Relaxed structures: In0.1875Ga0.8125As/Al0.4375Ga0.5625As0.9375Sb0.0625 on GaAs(001)

Each layer is strained to the substrate's lattice, and an alloy is one quasirandom cell.

A superlattice of the two layers (Al12As47Ga32In4Sb), relaxed in r2SCAN:
96
Lattice="7.9917 0 0 0 7.9917 0 0 0 34.5977" pbc="T T T"
In 0 0.005 0.736
Ga 0 4 0.735
Ga 3.996 4.007 0.71
Ga 3.996 7.979 0.713
As 2.022 4.004 2.155
As 5.97 4.004 2.155
As 2.11 7.989 2.236
As 5.881 7.989 2.236
Ga 2.056 2.017 3.607
Ga 5.936 2.017 3.607
Ga 2.052 5.98 3.618
Ga 5.939 5.98 3.618
As 0 2 4.912
As 0 5.994 4.923
As 3.996 2.012 5.125
As 3.996 5.982 5.13
In 0 0.004 6.553
Ga 3.996 0.002 6.569
In 0 3.994 6.555
Ga 3.996 3.996 6.564
As 2.089 0.001 8.097
As 5.903 0.001 8.098
As 2.103 3.996 8.078
As 5.889 3.996 8.078
Ga 2.054 2.011 9.501
Ga 5.938 2.011 9.501
Ga 2.053 5.981 9.501
Ga 5.939 5.981 9.501
As 0 2.084 10.831
As 0 5.908 10.832
As 3.996 1.996 10.997
As 3.996 5.997 10.995
Ga 0 3.995 12.348
In 0 0.001 12.367
Ga 3.996 0 12.422
Ga 3.996 3.996 12.41
As 1.984 3.995 13.811
As 6.008 3.995 13.811
As 2.077 0.001 13.908
As 5.915 0.001 13.908
Ga 2.009 2.021 15.277
Ga 5.983 2.021 15.277
Ga 2.008 5.971 15.273
Ga 5.984 5.971 15.273
As 0 2.002 16.689
As 3.996 2.018 16.714
As 0 5.991 16.68
As 3.996 5.972 16.706
Al 0 4.002 18.104
Ga 3.996 4 18.143
Al 0 7.986 18.1
Al 3.996 7.985 18.111
As 1.985 3.996 19.542
As 6.007 3.996 19.542
As 1.993 7.989 19.526
As 5.999 7.989 19.526
Al 1.986 1.994 20.951
Al 6.006 1.994 20.951
Ga 1.996 5.993 20.965
Ga 5.997 5.993 20.963
As 3.996 1.995 22.336
As 0 1.994 22.387
As 3.998 5.994 22.384
As 7.991 5.998 22.394
Al 0.002 0.003 23.816
Ga 3.997 0.023 23.78
Ga 0 3.996 23.814
Ga 3.996 3.97 23.775
As 2.015 0.021 25.215
As 5.978 0.018 25.215
As 2.018 3.973 25.218
As 5.974 3.976 25.218
Ga 2.08 5.994 26.592
Ga 5.907 5.994 26.596
Al 2.004 1.994 26.678
Ga 5.987 1.995 26.68
As 0.004 1.993 28.113
As 3.993 1.985 28.11
As 3.994 6.006 28.1
Sb 7.99 5.995 28.116
Ga 3.997 3.996 29.51
Al 3.998 0.001 29.559
Al 7.99 0.098 29.648
Al 7.99 3.894 29.634
As 2.021 0.021 31.028
As 5.971 0.02 31.03
As 2.038 3.971 30.988
As 5.953 3.971 30.989
Ga 2.012 5.973 32.409
Ga 5.98 5.972 32.411
Al 2.039 2.015 32.456
Al 5.952 2.015 32.457
As 0 2.099 33.802
As 0 5.905 33.802
As 3.995 1.996 33.914
As 3.996 5.992 33.863
